Relaxed structures from a DFT study of H2O2 adsorbed on Si(100)-(2×1), with one H on each dimer atom

They can include metastable forms and reference structures, such as a clean host or a free molecule. Learned potentials proposed many of the starting structures, and made any amorphous part.

A slab (H26O2Si56), relaxed in r2SCAN+rVV10 with the first 32 atoms held:
84
Lattice="10.8715 0 0 0 10.8715 0 0 0 27" pbc="T T F"
H 0.806 0.806 5.006
H 6.239 0.804 5
H 1.912 1.912 5.006
H 7.35 1.914 5
H 3.524 3.524 5.006
H 8.957 3.522 5
H 4.63 4.63 5.006
H 10.068 4.632 5
H 0.804 6.239 5
H 6.242 6.242 5.006
H 7.348 7.348 5.006
H 1.914 7.35 5
H 3.522 8.957 5
H 8.959 8.959 5.006
H 4.632 10.068 5
H 10.066 10.066 5.006
Si 0 0 5.928
Si 5.436 0 5.928
Si 2.718 2.718 5.928
Si 8.154 2.718 5.928
Si 0 5.436 5.928
Si 5.436 5.436 5.928
Si 2.718 8.154 5.928
Si 8.154 8.154 5.928
Si 4.077 1.359 7.287
Si 9.513 1.359 7.287
Si 1.359 4.077 7.287
Si 6.795 4.077 7.287
Si 4.077 6.795 7.287
Si 9.513 6.795 7.287
Si 1.359 9.513 7.287
Si 6.795 9.513 7.287
Si 8.131 0.024 8.644
Si 5.46 2.695 8.644
Si 10.848 2.741 8.644
Si 8.178 5.411 8.644
Si 2.695 5.459 8.643
Si 0.023 8.132 8.644
Si 5.413 8.177 8.643
Si 2.74 10.85 8.644
Si 1.356 1.358 9.919
Si 4.077 4.077 9.916
Si 6.795 6.794 9.915
Si 9.515 9.516 9.919
Si 6.8 1.364 10.085
Si 9.51 4.072 10.086
Si 1.357 6.794 10.084
Si 4.077 9.514 10.082
Si 10.865 0.007 11.242
Si 2.717 2.719 11.23
Si 5.434 5.438 11.233
Si 8.156 8.151 11.228
Si 5.439 0.004 11.479
Si 8.156 2.716 11.498
Si 10.869 5.431 11.483
Si 2.716 8.157 11.48
Si 3.998 1.431 12.719
Si 1.431 3.995 12.723
Si 6.722 4.163 12.728
Si 4.151 6.725 12.72
Si 9.433 6.865 12.722
Si 6.869 9.434 12.715
Si 1.285 9.591 12.721
Si 9.591 1.29 12.75
Si 2.212 0.507 13.944
Si 4.91 3.239 13.921
Si 3.212 4.941 13.938
Si 5.939 7.653 13.939
Si 10.373 8.648 13.936
Si 8.671 10.345 13.928
Si 0.514 2.213 13.962
Si 7.642 5.954 13.952
H 2.602 0.122 15.334
O 8.151 2.688 15.308
H 5.272 2.866 15.33
H 2.845 5.309 15.337
H 5.559 8.04 15.33
H 10.743 8.277 15.334
H 8.277 10.65 15.342
H 0.161 2.592 15.358
H 8.011 5.6 15.352
H 7.213 2.855 15.491
H 8.657 1.222 16.374
O 8.593 2.168 16.586

A slab (H26O2Si56), relaxed in r2SCAN+rVV10 with the first 32 atoms held:
84
Lattice="10.8715 0 0 0 10.8715 0 0 0 27" pbc="T T F"
H 0.806 0.806 5.006
H 6.239 0.804 5
H 1.912 1.912 5.006
H 7.35 1.914 5
H 3.524 3.524 5.006
H 8.957 3.522 5
H 4.63 4.63 5.006
H 10.068 4.632 5
H 0.804 6.239 5
H 6.242 6.242 5.006
H 7.348 7.348 5.006
H 1.914 7.35 5
H 3.522 8.957 5
H 8.959 8.959 5.006
H 4.632 10.068 5
H 10.066 10.066 5.006
Si 0 0 5.928
Si 5.436 0 5.928
Si 2.718 2.718 5.928
Si 8.154 2.718 5.928
Si 0 5.436 5.928
Si 5.436 5.436 5.928
Si 2.718 8.154 5.928
Si 8.154 8.154 5.928
Si 4.077 1.359 7.287
Si 9.513 1.359 7.287
Si 1.359 4.077 7.287
Si 6.795 4.077 7.287
Si 4.077 6.795 7.287
Si 9.513 6.795 7.287
Si 1.359 9.513 7.287
Si 6.795 9.513 7.287
Si 8.13 0.025 8.644
Si 5.459 2.696 8.644
Si 10.847 2.741 8.644
Si 8.177 5.412 8.644
Si 2.696 5.458 8.644
Si 0.024 8.131 8.643
Si 5.413 8.177 8.643
Si 2.741 10.848 8.643
Si 1.359 1.359 9.916
Si 4.08 4.079 9.919
Si 6.793 6.792 9.917
Si 9.513 9.514 9.916
Si 6.796 1.363 10.087
Si 9.508 4.072 10.086
Si 1.359 6.794 10.083
Si 4.078 9.514 10.083
Si 0 0.002 11.233
Si 2.72 2.717 11.23
Si 5.443 5.431 11.24
Si 8.154 8.153 11.227
Si 5.435 0.005 11.484
Si 8.147 2.721 11.499
Si 10.867 5.434 11.479
Si 2.721 8.152 11.481
Si 9.585 1.28 12.731
Si 4.004 1.443 12.727
Si 1.438 4.006 12.717
Si 4.153 6.717 12.723
Si 9.43 6.866 12.719
Si 6.867 9.434 12.717
Si 1.285 9.586 12.719
Si 6.715 4.153 12.75
Si 2.221 0.498 13.94
Si 0.523 2.203 13.925
Si 3.222 4.93 13.943
Si 5.94 7.65 13.941
Si 10.373 8.645 13.933
Si 8.671 10.343 13.926
Si 4.923 3.228 13.962
Si 7.644 5.951 13.954
H 2.587 0.129 15.339
H 0.154 2.588 15.329
O 8.094 2.687 15.316
H 2.829 5.314 15.332
H 5.562 8.039 15.333
H 10.743 8.275 15.332
H 8.302 10.661 15.343
H 5.273 2.847 15.358
H 8.031 5.611 15.352
H 9.03 2.866 15.495
H 7.666 1.183 16.362
O 7.673 2.129 16.584

A slab (H26O2Si56), relaxed in r2SCAN+rVV10 with the first 32 atoms held:
84
Lattice="10.8715 0 0 0 10.8715 0 0 0 27" pbc="T T F"
H 0.806 0.806 5.006
H 6.239 0.804 5
H 1.912 1.912 5.006
H 7.35 1.914 5
H 3.524 3.524 5.006
H 8.957 3.522 5
H 4.63 4.63 5.006
H 10.068 4.632 5
H 0.804 6.239 5
H 6.242 6.242 5.006
H 7.348 7.348 5.006
H 1.914 7.35 5
H 3.522 8.957 5
H 8.959 8.959 5.006
H 4.632 10.068 5
H 10.066 10.066 5.006
Si 0 0 5.928
Si 5.436 0 5.928
Si 2.718 2.718 5.928
Si 8.154 2.718 5.928
Si 0 5.436 5.928
Si 5.436 5.436 5.928
Si 2.718 8.154 5.928
Si 8.154 8.154 5.928
Si 4.077 1.359 7.287
Si 9.513 1.359 7.287
Si 1.359 4.077 7.287
Si 6.795 4.077 7.287
Si 4.077 6.795 7.287
Si 9.513 6.795 7.287
Si 1.359 9.513 7.287
Si 6.795 9.513 7.287
Si 8.131 0.025 8.641
Si 5.459 2.696 8.645
Si 10.856 2.738 8.644
Si 8.166 5.416 8.644
Si 2.696 5.459 8.645
Si 0.025 8.131 8.641
Si 5.416 8.166 8.644
Si 2.738 10.857 8.644
Si 1.372 1.372 9.937
Si 4.081 4.081 9.922
Si 6.78 6.78 9.94
Si 9.513 9.513 9.912
Si 6.796 1.36 10.083
Si 9.51 4.077 10.065
Si 1.36 6.796 10.083
Si 4.076 9.51 10.065
Si 0.002 0.002 11.229
Si 8.153 8.153 11.225
Si 2.739 2.739 11.262
Si 5.418 5.418 11.277
Si 8.166 2.72 11.474
Si 10.851 5.441 11.464
Si 2.719 8.167 11.473
Si 5.441 10.851 11.464
Si 9.59 1.279 12.72
Si 4.014 1.399 12.716
Si 1.399 4.014 12.716
Si 6.752 4.145 12.742
Si 4.145 6.752 12.742
Si 9.425 6.871 12.718
Si 6.871 9.425 12.717
Si 1.279 9.59 12.72
Si 2.207 0.504 13.941
Si 0.504 2.207 13.941
Si 10.361 8.657 13.934
Si 8.657 10.361 13.934
Si 5.168 2.969 14.028
Si 2.969 5.168 14.028
Si 7.655 5.951 13.971
Si 5.95 7.656 13.971
O 4.053 4.053 14.631
H 5.794 2.333 15.221
H 2.333 5.794 15.221
H 2.581 0.129 15.337
H 0.129 2.581 15.337
H 8.083 5.579 15.347
H 5.578 8.086 15.346
H 10.74 8.28 15.328
H 8.279 10.74 15.328
H 4.846 4.85 16.224
O 5.461 5.459 16.653
H 5.289 5.374 17.594
